Relaxed structures from a DFT study of the aqueous cleavage of the Si-F bond of Si(SiH3)3-F (a cluster model of silicon after a halogen's etch) by OH⁻; no further explicit waters

They can include metastable forms and fragments. Learned potentials proposed many of the starting structures.

The reactants' complex (1 F, 10 H, 1 O and 4 Si atoms, charge -1, singlet), relaxed in B3LYP-D4 in a continuum of water:
16
pbc="F F F"
Si -0.984 -1.699 -0.762
Si 0.187 0.273 -0.222
Si 0.436 0.529 2.102
Si -0.892 2.138 -1.166
F 1.697 0.19 -0.896
O 2.702 -2.679 0.142
H -0.727 -2.79 0.211
H -2.436 -1.377 -0.747
H -0.604 -2.151 -2.125
H 1.136 -0.638 2.695
H -0.927 0.631 2.687
H 1.194 1.768 2.419
H -1.077 1.956 -2.629
H -0.107 3.378 -0.928
H -2.224 2.272 -0.521
H 2.626 -1.802 -0.26

The products' complex (1 F, 10 H, 1 O and 4 Si atoms, charge -1, singlet), relaxed in B3LYP-D4 in a continuum of water:
16
pbc="F F F"
Si 1.811 -1.066 -1.207
Si 0.224 0.294 -0.131
Si -1.884 -0.207 -1.063
Si 0.142 -0.371 2.13
F -0.727 3.561 0.679
O 0.644 1.872 -0.313
H 1.444 -2.499 -1.037
H 3.174 -0.868 -0.642
H 1.878 -0.778 -2.667
H -1.926 0.095 -2.521
H -2.193 -1.653 -0.886
H -2.972 0.574 -0.411
H 1.453 -0.169 2.809
H -0.881 0.398 2.892
H -0.207 -1.815 2.231
H 0.02 2.631 0.137

An intermediate (1 F, 10 H, 1 O and 4 Si atoms, charge -1, singlet), relaxed in B3LYP-D4 in a continuum of water:
16
pbc="F F F"
Si -1.912 0.395 0.03
Si 0.394 -0.374 0.555
Si 1.191 1.833 0.337
Si 0.441 -1.643 -1.428
F 1.998 -0.968 1.085
O -0.26 -0.977 2.017
H -2.115 1.001 -1.329
H -2.438 1.451 0.963
H -2.961 -0.68 0.099
H 0.606 2.48 -0.875
H 0.745 2.664 1.497
H 2.671 2.021 0.246
H -0.607 -2.708 -1.41
H 0.111 -0.765 -2.59
H 1.722 -2.334 -1.771
H 0.414 -1.395 2.575
